Relaxed point defects in Sr4Ti3Zr3O16 (C2)

Each is one defect in a periodic cell, named by the atoms that it adds and removes. Nearby atoms may have rearranged, and its site needn't be the most stable one. Unless it was free, the lattice is the bulk crystal's, which may come from another functional.

One O vacancy (O79Sr20Ti15Zr15, charge +2), loosely relaxed in r2SCAN:
129
Lattice="-8.4307 2.8194 0.02 -2.8102 -8.4583 0.0067 -0.0513 2.8194 21.2728" pbc="T T T"
O -4.197 -7.152 0.048
O -7.022 -4.337 0.046
O -4.218 -4.332 0.049
O -9.82 -1.522 0.04
O -7.018 1.304 0.036
O -9.834 -4.345 0.095
O -4.199 -1.512 0.068
O -4.225 1.285 0.054
Sr -8.418 -5.662 1.903
Sr -2.83 -5.621 1.898
Sr -5.626 -2.82 1.906
Sr -8.441 -0.02 1.906
Sr -2.822 0.003 1.907
O -5.636 -5.76 1.964
O -8.392 -2.893 2
O -2.72 -2.916 1.971
O -5.722 -0.155 1.987
O -8.46 2.648 1.999
O -9.82 -4.36 3.805
O -4.229 -4.316 3.836
Ti -8.431 2.832 3.847
O -4.192 -7.16 3.92
Ti -5.632 -5.619 3.874
Ti -8.469 -2.857 3.853
Ti -2.815 -2.803 3.877
O -4.2 -1.513 3.875
Ti -5.648 0.001 3.889
O -4.247 1.302 3.852
O -7.029 -4.33 3.97
O -7.071 -1.563 4.03
O -9.831 -1.542 3.967
O -1.385 -1.483 4.006
O -7.044 1.297 4.007
Sr -8.397 -5.719 5.696
Sr -2.882 -5.658 5.685
Sr -5.574 -2.856 5.671
Sr -8.463 -0.083 5.655
Sr -2.866 -0.014 5.662
O -5.589 -5.761 5.805
O -2.851 -2.952 5.824
O -5.55 -0.13 5.835
O -8.695 -3.143 6.044
O -8.206 3.002 6.043
O -4.429 -4.161 7.548
O -1.396 -1.591 7.513
O -7.109 -1.344 7.549
O -4.13 1.288 7.517
Zr -5.641 -5.702 7.968
Zr -2.899 -2.962 7.961
Zr -8.329 -2.748 7.986
Zr -5.568 -0.004 7.968
Zr -8.587 2.611 7.978
O -7.241 -4.424 8.406
O -10.046 -1.721 8.416
O -4.216 -1.461 8.442
O -1.258 1.462 8.394
O -6.885 1.559 8.401
O -5.636 -5.709 10.095
O -2.795 -2.887 10.097
O -8.396 -2.836 10.132
O -5.655 -0.066 10.104
O -8.492 2.707 10.125
Zr -7.049 -4.305 10.647
Zr -4.226 -1.478 10.628
Zr -1.409 1.35 10.642
Zr -9.857 -1.493 10.676
Zr -7.03 1.354 10.66
O -5.622 -2.901 11.129
O -8.447 -0.061 11.136
O -2.838 -0.048 11.126
O -2.807 -5.728 11.159
O -5.658 2.782 11.159
O -7.034 -4.294 12.813
O -9.861 -1.462 12.828
O -4.228 -1.467 12.803
O -7.034 1.355 12.815
O -1.423 1.356 12.803
Zr -2.838 -5.697 13.328
Zr -5.643 -2.871 13.305
Zr -2.837 -0.053 13.303
Zr -8.454 -0.049 13.31
Zr -5.645 2.771 13.332
O -7.02 -1.436 13.745
O -1.392 -1.428 13.734
O -9.818 -4.244 13.779
O -4.204 -4.249 13.753
O -4.204 1.388 13.752
O -2.918 -5.782 15.482
O -5.71 -2.946 15.479
Sr -2.833 -2.819 15.547
O -8.508 -0.117 15.483
O -2.89 -0.124 15.477
O -5.713 2.683 15.49
Sr -8.443 -2.827 15.565
Sr -5.641 -0.013 15.557
Sr -8.455 2.805 15.573
Sr -2.834 2.81 15.559
Ti -2.858 -5.618 17.383
O -7.076 -4.345 17.407
Ti -5.667 -2.803 17.39
O -9.885 -1.528 17.388
O -4.264 -1.529 17.401
O -1.439 -1.514 17.444
Ti -8.478 0.015 17.391
Ti -2.858 0.02 17.389
O -7.077 1.29 17.425
O -4.252 1.305 17.446
O -1.453 1.293 17.415
Ti -5.668 2.837 17.398
O -4.251 -4.331 17.45
O -7.06 -1.512 17.454
O -7.062 4.125 17.463
Sr -2.869 -2.809 19.341
Sr -5.666 0.002 19.349
Sr -2.868 2.828 19.346
O -2.845 -5.733 19.367
O -5.679 -2.947 19.373
Sr -8.48 -2.822 19.353
O -8.512 -0.156 19.373
O -2.883 -0.127 19.366
O -5.661 2.695 19.374
Sr -8.485 2.827 19.354
Ti -2.865 -5.609 21.251
Ti -5.674 -2.785 21.275
Ti -8.487 0.022 21.252
Ti -2.859 0.038 21.265
O -7.081 1.285 21.267
O -1.448 1.303 21.261
Ti -5.686 2.843 21.272

One Sr vacancy (O80Sr19Ti15Zr15, charge -2), loosely relaxed in r2SCAN:
129
Lattice="-8.4307 2.8194 0.02 -2.8102 -8.4583 0.0067 -0.0513 2.8194 21.2728" pbc="T T T"
Ti -2.81 -8.44 0.04
Ti -5.61 -5.626 0.048
O -7.005 -4.346 0.026
Ti -8.44 -2.797 0.05
Ti -2.809 -2.805 0.038
Ti -5.624 0.018 0.027
O -5.583 -5.808 1.919
O -2.761 -2.95 1.915
O -8.452 -2.89 1.935
O -5.638 -0.119 1.914
O -8.446 2.697 1.943
Sr -8.421 -5.637 1.978
Sr -2.812 -5.626 2.037
Sr -5.655 -2.811 1.975
Sr -8.448 0.012 2.001
Sr -2.815 -0.009 1.978
O -9.808 -4.352 3.783
O -7.01 -4.342 3.771
O -4.261 -4.262 3.77
O -4.198 -1.486 3.795
O -4.234 1.31 3.836
O -4.259 -7.179 3.892
Ti -5.593 -5.588 3.936
Ti -2.837 -2.816 3.943
O -7.023 -1.522 3.858
O -1.417 -1.499 3.853
O -9.776 -1.442 3.915
Ti -5.637 0.016 3.897
O -7.021 1.284 3.87
Ti -8.493 -2.807 3.962
Ti -8.454 2.896 3.965
Sr -8.458 -5.634 5.721
Sr -5.639 -2.842 5.722
Sr -8.464 -0.006 5.74
Sr -2.849 -0.008 5.732
O -5.764 -5.607 5.81
O -8.274 -3.035 5.812
O -2.934 -2.734 5.808
O -5.557 -0.125 5.812
O -8.328 2.601 5.813
O -7.065 -1.456 7.537
O -1.441 -1.443 7.518
O -9.698 -4.454 7.633
O -4.428 -4.07 7.619
O -4.293 1.42 7.556
Zr -5.622 -5.646 7.941
Zr -8.483 -2.897 7.947
Zr -2.849 -2.882 7.939
Zr -8.441 2.799 7.947
Zr -5.647 -0.045 7.976
O -1.429 1.379 8.442
O -7.045 -4.262 8.508
O -9.882 -1.475 8.469
O -4.178 -1.378 8.486
O -7.127 1.285 8.482
O -5.643 -5.694 10.138
O -8.46 -2.861 10.142
O -2.843 -2.885 10.127
O -8.458 2.78 10.131
O -5.653 -0.056 10.152
Zr -7.056 -4.282 10.625
Zr -9.863 -1.467 10.645
Zr -4.234 -1.465 10.633
Zr -7.067 1.355 10.629
Zr -1.438 1.357 10.622
O -2.84 -5.693 11.154
O -5.648 -2.871 11.162
O -2.833 -0.055 11.159
O -8.471 -0.045 11.17
O -5.653 2.766 11.157
O -7.033 -4.294 12.85
O -4.214 -1.478 12.842
O -7.042 1.349 12.84
O -1.414 1.347 12.828
O -9.843 -1.477 12.851
Zr -2.826 -5.703 13.317
Zr -5.636 -2.883 13.321
Zr -8.449 -0.064 13.331
Zr -2.825 -0.062 13.32
Zr -5.64 2.756 13.316
O -1.378 -1.434 13.75
O -4.193 1.383 13.747
O -9.808 -4.253 13.766
O -4.189 -4.255 13.75
O -6.995 -1.43 13.753
O -2.91 -5.796 15.467
O -5.716 -2.974 15.473
O -8.523 -0.156 15.479
O -2.9 -0.147 15.468
O -5.717 2.663 15.471
Sr -8.441 -2.841 15.576
Sr -2.822 -2.841 15.567
Sr -5.631 -0.024 15.571
Sr -8.441 2.797 15.581
Sr -2.82 2.798 15.565
Ti -2.856 -5.642 17.415
O -7.073 -4.367 17.387
O -4.249 -4.346 17.431
Ti -5.667 -2.822 17.42
O -9.883 -1.548 17.389
O -7.058 -1.528 17.43
O -4.261 -1.547 17.376
O -1.437 -1.528 17.424
Ti -8.478 -0.005 17.427
Ti -2.858 -0.002 17.416
O -7.074 1.27 17.389
O -4.249 1.293 17.426
O -1.452 1.273 17.383
Ti -5.666 2.815 17.413
O -7.057 4.111 17.433
O -2.853 -5.778 19.328
O -5.677 -2.954 19.336
O -8.482 -0.16 19.341
O -2.875 -0.143 19.327
O -5.673 2.673 19.333
Sr -8.479 -2.825 19.398
Sr -2.862 -2.829 19.389
Sr -5.672 -0.012 19.391
Sr -8.483 2.813 19.397
Sr -2.858 2.811 19.384
O -4.244 -4.346 21.242
O -9.873 1.296 21.249
O -7.072 1.285 21.248
O -1.448 1.288 21.239
O -9.875 -1.537 21.283
O -4.258 -1.533 21.267
O -4.249 1.293 21.271
O -7.062 4.117 21.263
O -4.264 4.102 21.25

One Zr vacancy (O80Sr20Ti15Zr14, charge -4), loosely relaxed in r2SCAN:
129
Lattice="-8.4307 2.8194 0.02 -2.8102 -8.4583 0.0067 -0.0513 2.8194 21.2728" pbc="T T T"
Ti -5.616 -5.627 0.025
Ti -8.426 -2.787 0.021
Ti -5.614 0.016 0.024
O -4.206 1.279 0.029
O -7.005 -4.344 0.111
O -7.013 -1.521 0.065
O -1.394 -1.53 0.079
O -7 1.295 0.095
O -5.49 -5.837 1.927
O -2.824 -2.981 1.942
O -8.54 -2.892 1.935
O -5.528 -0.191 1.94
Sr -8.475 -5.625 1.955
Sr -2.821 -5.639 1.962
Sr -5.61 -2.82 1.955
Sr -8.452 -0.001 1.965
Sr -2.801 0 1.961
O -8.47 2.805 1.955
O -7.023 -4.3 3.675
O -6.994 1.281 3.749
O -7.027 -1.514 3.847
O -1.409 -1.519 3.833
O -4.196 1.308 3.835
Ti -5.674 -5.602 3.936
O -9.837 -4.331 3.889
O -4.209 -4.343 3.873
Ti -8.451 -2.811 3.915
Ti -2.834 -2.816 3.931
O -9.818 -1.508 3.95
O -4.205 -1.534 3.926
Ti -5.633 0.014 3.895
Ti -8.439 2.828 3.968
O -4.204 -7.153 4.086
Sr -2.891 -5.667 5.844
O -5.86 -5.485 5.766
O -8.34 -2.996 5.807
Sr -5.672 -2.874 5.805
O -2.776 -2.935 5.834
O -5.617 -0.07 5.804
Sr -8.452 0.008 5.807
Sr -2.827 0.02 5.839
O -8.215 2.501 5.777
Sr -8.459 -5.657 5.867
O -1.428 1.37 7.422
O -7.077 -1.44 7.53
O -9.865 -4.267 7.562
O -4.278 -4.232 7.568
O -1.436 -1.471 7.557
O -4.257 1.372 7.575
Zr -8.446 -2.886 8.024
Zr -2.833 -2.872 8.036
Zr -5.653 -0.036 8.017
Zr -5.58 -5.745 8.104
Zr -8.521 2.832 8.095
O -7.049 -4.282 8.401
O -7.059 1.358 8.382
O -9.898 -1.503 8.472
O -4.221 -1.439 8.462
O -5.639 -5.669 10.073
O -8.436 -2.886 10.134
O -5.673 -0.051 10.127
O -8.467 2.735 10.064
O -2.84 -2.879 10.163
Zr -6.976 -4.339 10.62
Zr -7.14 1.396 10.612
Zr -9.915 -1.555 10.691
Zr -4.202 -1.394 10.687
O -5.654 2.76 11.13
O -2.815 -5.71 11.218
O -5.657 -2.849 11.174
O -8.47 -0.086 11.172
O -2.873 -0.054 11.231
O -7.024 -4.321 12.844
O -7.099 1.387 12.829
O -9.859 -1.478 12.911
O -4.231 -1.479 12.913
Zr -2.903 -5.762 13.185
Zr -2.785 0.008 13.199
Zr -5.641 -2.868 13.286
Zr -8.479 -0.063 13.285
Zr -5.659 2.759 13.257
O -9.827 -4.257 13.743
O -4.23 -4.273 13.708
O -1.423 -1.462 13.727
O -4.273 1.34 13.725
O -7.034 -1.44 13.782
O -1.44 1.359 13.854
Sr -2.848 -2.859 15.429
Sr -2.8 2.773 15.44
O -2.647 -5.486 15.53
O -5.645 -2.932 15.491
Sr -8.498 -2.822 15.504
O -3.083 -0.311 15.523
O -8.58 -0.166 15.502
Sr -5.617 -0.036 15.5
O -5.705 2.689 15.455
Sr -8.475 2.837 15.457
O -1.456 1.302 17.206
Ti -2.86 -0.006 17.334
Ti -2.834 -5.601 17.364
O -7.084 -4.361 17.378
Ti -5.673 -2.818 17.403
O -7.074 -1.532 17.411
Ti -8.482 0.002 17.396
O -7.058 1.276 17.367
O -4.254 1.304 17.438
Ti -5.671 2.822 17.355
O -7.065 4.122 17.417
O -4.259 -4.344 17.49
O -4.293 -1.544 17.543
O -1.426 -1.504 17.453
O -9.866 -1.492 17.619
Sr -2.854 -2.811 19.34
Sr -5.665 0.006 19.339
O -2.787 -0.048 19.338
Sr -8.478 2.81 19.336
Sr -2.866 2.806 19.324
O -5.782 -2.97 19.367
Sr -8.468 -2.826 19.364
O -8.363 -0.088 19.379
O -0.088 2.567 19.353
O -5.703 2.703 19.354
O -4.243 -4.338 21.191
O -9.873 -1.538 21.22
O -4.262 -1.524 21.215
O -9.878 1.301 21.243
Ti -2.873 -5.617 21.267
Ti -2.851 0.023 21.267
O -4.243 1.289 21.251

One Ti vacancy (O80Sr20Ti14Zr15, charge -4), loosely relaxed in r2SCAN:
129
Lattice="-8.4307 2.8194 0.02 -2.8102 -8.4583 0.0067 -0.0513 2.8194 21.2728" pbc="T T T"
Ti -8.414 -2.801 0.046
O -1.413 -1.568 0.013
O -4.181 1.262 0.017
Ti -5.626 -5.646 0.051
Ti -2.802 -2.869 0.052
O -4.19 -1.564 0.068
Ti -5.601 -0.011 0.064
Ti -8.393 2.806 0.052
O -8.318 2.632 1.806
O -5.609 -5.623 1.889
O -2.799 -3.191 1.884
O -8.364 -2.793 1.906
O -5.741 -0.087 1.904
Sr -5.637 -2.885 1.997
Sr -2.618 -0.051 2.036
Sr -2.801 -5.853 2.053
Sr -8.555 -5.711 2.119
Sr -8.397 0.092 2.119
O -4.199 -1.571 3.691
O -4.31 -7.011 3.789
O -9.713 -4.159 3.798
O -1.534 -1.618 3.753
O -4.192 1.304 3.757
Ti -5.613 -5.738 3.93
O -7.023 -4.295 3.877
O -4.253 -4.327 3.934
Ti -2.824 -2.911 3.884
O -6.956 -1.495 3.935
Ti -8.42 -2.878 3.956
O -9.796 -1.486 4.032
Ti -5.579 -0.08 3.971
O -6.871 1.19 4.053
Sr -2.584 -0.116 5.547
Sr -2.816 -5.958 5.577
Sr -8.651 -5.635 5.644
Sr -8.518 0.197 5.635
Sr -5.611 -2.878 5.695
O -2.87 -2.796 5.832
O -5.629 -5.833 5.859
O -8.349 -3.045 5.891
O -5.259 -0.272 5.865
O -8.43 2.781 6.037
O -7.212 -1.226 7.472
O -4.337 -4.234 7.551
O -1.559 -1.38 7.646
O -4.549 1.646 7.644
O -9.953 -4.122 7.733
Zr -2.889 -2.856 7.946
Zr -5.653 -0.017 7.945
Zr -5.714 -5.669 7.96
Zr -8.459 -2.79 7.966
Zr -8.496 2.81 8.017
O -6.99 -4.111 8.514
O -4.327 -1.465 8.51
O -9.887 -1.387 8.513
O -7.141 1.358 8.529
O -1.555 1.356 8.52
O -5.703 -5.653 10.171
O -8.477 -2.808 10.178
O -2.89 -2.847 10.158
O -5.663 -0.015 10.154
O -8.486 2.822 10.255
Zr -4.279 -1.433 10.65
Zr -7.081 1.388 10.646
Zr -7.085 -4.232 10.652
Zr -9.898 -1.42 10.651
Zr -1.482 1.397 10.658
O -2.88 -5.643 11.159
O -5.684 -2.827 11.187
O -8.493 -0.012 11.178
O -2.877 -0.021 11.176
O -5.675 2.809 11.164
O -7.018 -4.296 12.867
O -4.22 -1.472 12.855
O -9.857 -1.446 12.859
O -6.989 1.311 12.856
O -1.439 1.379 12.863
Zr -2.819 -5.695 13.318
Zr -5.631 -2.879 13.344
Zr -8.442 -0.059 13.338
Zr -2.825 -0.068 13.336
Zr -5.627 2.751 13.328
O -9.797 -4.246 13.711
O -1.32 -1.379 13.72
O -4.178 -4.245 13.754
O -7.008 -1.441 13.75
O -4.16 1.405 13.766
O -2.854 -5.789 15.437
O -2.963 -0.254 15.442
O -5.762 2.658 15.442
O -5.68 -2.938 15.458
O -8.547 -0.163 15.463
Sr -2.82 -2.856 15.586
Sr -8.445 -2.845 15.584
Sr -5.623 -0.037 15.573
Sr -8.408 2.791 15.581
Sr -2.806 2.805 15.558
O -7.07 -4.366 17.291
O -4.237 1.292 17.331
O -1.45 1.262 17.259
Ti -2.853 -5.655 17.411
O -4.242 -4.344 17.372
Ti -5.665 -2.837 17.429
O -9.882 -1.558 17.394
O -4.264 -1.557 17.435
O -7.053 -1.527 17.395
O -1.438 -1.526 17.414
Ti -8.466 -0.012 17.436
Ti -2.85 -0.012 17.398
O -7.066 1.272 17.371
Ti -5.645 2.803 17.419
O -7.046 4.102 17.446
O -2.948 -5.813 19.272
O -5.741 -3.042 19.299
O -8.463 -0.161 19.297
O -2.855 -0.049 19.287
O -5.538 2.648 19.293
Sr -2.85 -2.855 19.393
Sr -8.455 -2.844 19.415
Sr -5.647 -0.023 19.402
Sr -8.482 2.793 19.414
Sr -2.849 2.771 19.427
O -4.274 -1.547 21.099
O -9.856 1.286 21.138
O -7.049 1.297 21.145
O -7.013 4.114 21.108
O -9.856 -1.51 21.222
O -7.057 -1.509 21.211
O -4.238 -4.338 21.271

One Ti vacancy (O80Sr20Ti14Zr15, charge -3, atomic moments summing to 0.9 μB), relaxed in r2SCAN:
129
Lattice="-8.4307 2.8194 0.02 -2.8102 -8.4583 0.0067 -0.0513 2.8194 21.2728" pbc="T T T"
Ti -5.635 -5.64 0.041
Ti -2.808 -2.855 0.04
Ti -8.429 -2.795 0.036
O -1.416 -1.56 0.015
O -4.19 1.266 0.023
Ti -8.409 2.817 0.047
O -4.195 -1.555 0.071
Ti -5.605 -0.002 0.057
O -8.348 2.661 1.809
O -5.593 -5.655 1.899
O -2.787 -3.154 1.894
O -8.414 -2.81 1.915
O -5.731 -0.084 1.914
Sr -2.815 -5.842 2.05
Sr -5.645 -2.865 1.977
Sr -2.626 -0.023 2.033
Sr -8.58 -5.69 2.093
Sr -8.417 0.109 2.084
O -4.191 -1.543 3.716
O -1.518 -1.608 3.8
O -4.209 1.324 3.791
O -4.326 -7 3.868
Ti -5.618 -5.715 3.9
O -7.036 -4.279 3.853
O -4.26 -4.314 3.923
O -9.738 -4.173 3.859
Ti -8.45 -2.893 3.924
Ti -2.82 -2.881 3.861
O -6.977 -1.483 3.937
Ti -5.609 -0.07 3.932
O -9.816 -1.488 4.038
O -6.881 1.203 4.053
Sr -2.681 -0.086 5.53
Sr -2.858 -5.835 5.572
Sr -8.531 -5.649 5.618
Sr -8.479 0.093 5.602
Sr -5.62 -2.88 5.674
O -2.893 -2.828 5.828
O -5.696 -5.745 5.867
O -8.319 -3.007 5.883
O -5.304 -0.251 5.869
O -8.436 2.79 6.065
O -1.425 -1.405 7.488
O -7.185 -1.274 7.516
O -4.259 -4.274 7.572
O -9.941 -4.232 7.584
O -4.498 1.605 7.653
Zr -2.859 -2.863 7.906
Zr -8.443 -2.813 7.933
Zr -5.699 -5.671 7.971
Zr -5.633 -0.027 7.952
Zr -8.475 2.792 8.129
O -6.974 -4.123 8.5
O -9.887 -1.435 8.466
O -4.252 -1.442 8.475
O -1.545 1.332 8.529
O -7.109 1.342 8.558
O -8.501 -2.856 10.145
O -2.832 -2.834 10.118
O -5.695 -5.656 10.173
O -5.636 -0.049 10.155
O -8.469 2.807 10.274
Zr -4.244 -1.457 10.647
Zr -9.885 -1.438 10.641
Zr -7.079 -4.236 10.66
Zr -7.039 1.347 10.679
Zr -1.488 1.402 10.683
O -2.878 -5.644 11.153
O -5.664 -2.843 11.175
O -8.466 -0.044 11.173
O -2.864 -0.032 11.18
O -5.655 2.788 11.17
O -4.219 -1.475 12.844
O -9.866 -1.442 12.841
O -7.025 -4.289 12.863
O -6.979 1.296 12.867
O -1.446 1.386 12.864
Zr -2.822 -5.688 13.323
Zr -5.636 -2.874 13.345
Zr -8.453 -0.061 13.343
Zr -2.833 -0.068 13.346
Zr -5.629 2.755 13.337
O -9.806 -4.247 13.707
O -1.32 -1.372 13.716
O -4.19 -4.245 13.755
O -7.023 -1.448 13.755
O -4.159 1.41 13.778
O -2.844 -5.775 15.44
O -5.764 2.664 15.449
O -5.671 -2.926 15.463
O -2.967 -0.262 15.45
O -8.555 -0.157 15.468
Sr -2.833 -2.86 15.592
Sr -8.455 -2.845 15.589
Sr -5.635 -0.037 15.576
Sr -8.416 2.79 15.581
Sr -2.809 2.809 15.563
O -7.077 -4.362 17.299
O -4.241 1.291 17.339
O -1.457 1.266 17.257
Ti -2.856 -5.653 17.413
O -4.248 -4.346 17.386
Ti -5.67 -2.832 17.428
O -4.271 -1.55 17.446
O -9.887 -1.549 17.406
O -7.059 -1.526 17.398
O -1.441 -1.527 17.425
Ti -8.473 -0.01 17.436
Ti -2.856 -0.011 17.401
O -7.073 1.277 17.375
Ti -5.653 2.806 17.419
O -7.048 4.103 17.447
O -2.944 -5.822 19.273
O -5.75 -3.025 19.31
O -8.452 -0.156 19.309
O -2.859 -0.045 19.298
O -5.562 2.651 19.305
Sr -2.861 -2.851 19.392
Sr -8.467 -2.835 19.414
Sr -5.66 -0.018 19.399
Sr -8.485 2.8 19.408
Sr -2.855 2.783 19.415
O -4.28 -1.538 21.126
O -7.028 4.113 21.144
O -9.866 -1.508 21.22
O -7.069 -1.516 21.249
O -9.868 1.288 21.151
O -7.056 1.293 21.184
O -4.251 -4.334 21.258

One interstitial O atom (O81Sr20Ti15Zr15, charge -2), loosely relaxed in r2SCAN:
131
Lattice="-8.4307 2.8194 0.02 -2.8102 -8.4583 0.0067 -0.0513 2.8194 21.2728" pbc="T T T"
O -4.237 -7.153 0.024
Ti -5.672 -5.608 0.018
Ti -8.475 -2.79 0.032
O -9.865 -1.502 0.044
O -5.7 -5.694 1.903
Sr -2.876 -5.625 1.925
O -8.408 -2.983 1.903
O -2.952 -2.871 1.883
O -5.665 -0.136 1.905
Sr -8.458 0.001 1.94
Sr -2.872 -0.004 1.931
O -8.389 2.643 1.902
Sr -8.463 -5.618 1.956
Sr -5.669 -2.824 1.959
O -9.884 -1.459 3.64
O -4.223 -7.18 3.674
O -9.865 -4.326 3.84
O -4.262 -4.318 3.819
O -7.063 -1.523 3.826
O -1.433 -1.517 3.789
O -4.271 1.315 3.813
Ti -5.661 -5.625 3.934
Ti -8.515 -2.783 3.94
Ti -2.826 -2.814 3.866
O -4.214 -1.478 3.875
Ti -5.671 0.009 3.887
O -7.06 1.288 3.867
Ti -8.49 2.84 3.875
O -7.063 -4.334 3.953
O -5.398 -5.995 5.722
Sr -8.535 -5.723 5.709
Sr -5.569 -2.779 5.71
O -8.781 -2.572 5.749
Sr -2.888 -5.656 5.811
O -2.782 -2.974 5.773
Sr -8.477 -0.058 5.805
O -5.694 -0.093 5.795
Sr -2.843 -0.021 5.751
O -8.537 2.759 5.777
O -7.022 -4.218 6.778
O -9.945 -4.28 7.473
O -1.465 -1.482 7.521
O -4.257 1.291 7.467
O -4.306 -4.264 7.565
O -7.047 -1.511 7.581
Zr -5.909 -5.544 7.927
Zr -8.324 -3.105 7.953
Zr -2.83 -2.944 7.984
Zr -5.68 -0.072 7.98
Zr -8.531 2.798 7.973
O -9.86 -1.552 8.442
O -4.247 -1.483 8.448
O -7.105 1.344 8.434
O -1.538 1.367 8.406
O -7.584 -4.798 8.956
O -5.527 -5.512 10.142
O -2.798 -2.859 10.12
O -5.626 -0.011 10.13
O -8.429 2.831 10.107
O -8.272 -2.744 10.161
Zr -1.444 1.438 10.541
Zr -9.782 -1.475 10.576
Zr -4.216 -1.452 10.613
Zr -7.045 1.403 10.628
Zr -7.062 -4.292 10.794
O -2.751 -5.708 11.107
O -8.463 0.024 11.149
O -2.83 0 11.11
O -5.617 -2.836 11.206
O -5.674 2.772 11.306
O -9.803 -1.472 12.814
O -4.212 -1.402 12.816
O -1.447 1.436 12.784
O -7.047 1.355 12.866
O -7.028 -4.267 13.016
Zr -2.817 -5.664 13.262
Zr -5.612 -2.812 13.33
Zr -8.465 -0.027 13.312
Zr -2.82 -0.002 13.278
Zr -5.673 2.76 13.39
O -4.139 -4.18 13.724
O -1.381 -1.377 13.722
O -9.83 -4.217 13.794
O -6.998 -1.385 13.762
O -4.179 1.422 13.788
O -2.951 -5.773 15.444
O -5.653 -2.883 15.474
Sr -8.436 -2.788 15.538
O -2.922 -0.15 15.457
O -8.547 -0.128 15.473
O -5.828 2.596 15.495
Sr -2.8 2.861 15.51
Sr -2.836 -2.798 15.552
Sr -5.645 -0.01 15.569
Sr -8.466 2.82 15.571
O -7.095 -4.341 17.292
Ti -2.87 -5.619 17.371
O -4.263 -4.319 17.409
Ti -5.671 -2.797 17.416
O -9.904 -1.53 17.368
O -7.079 -1.511 17.438
O -4.283 -1.51 17.423
O -1.459 -1.503 17.402
Ti -8.5 0.023 17.418
Ti -2.871 0.03 17.38
O -7.103 1.285 17.44
O -4.261 1.319 17.421
O -1.47 1.301 17.356
Ti -5.682 2.843 17.397
O -7.08 4.137 17.421
O -2.911 -5.756 19.313
O -5.717 -3.005 19.32
O -8.576 -0.131 19.334
O -2.857 -0.12 19.316
O -5.677 2.727 19.309
Sr -2.881 2.823 19.349
Sr -8.52 -2.807 19.365
Sr -2.883 -2.809 19.36
Sr -5.703 0.013 19.362
Sr -8.516 2.83 19.368
O -7.098 -1.505 21.194
O -4.303 -1.527 21.209
O -7.116 1.304 21.219
O -4.304 1.32 21.195
O -1.496 1.301 21.248
O -7.091 4.125 21.216
Ti -2.898 -5.611 21.277
O -9.924 -1.523 21.259
Ti -2.912 0.039 21.267
Ti -5.711 2.85 21.271
O -4.3 4.117 21.268
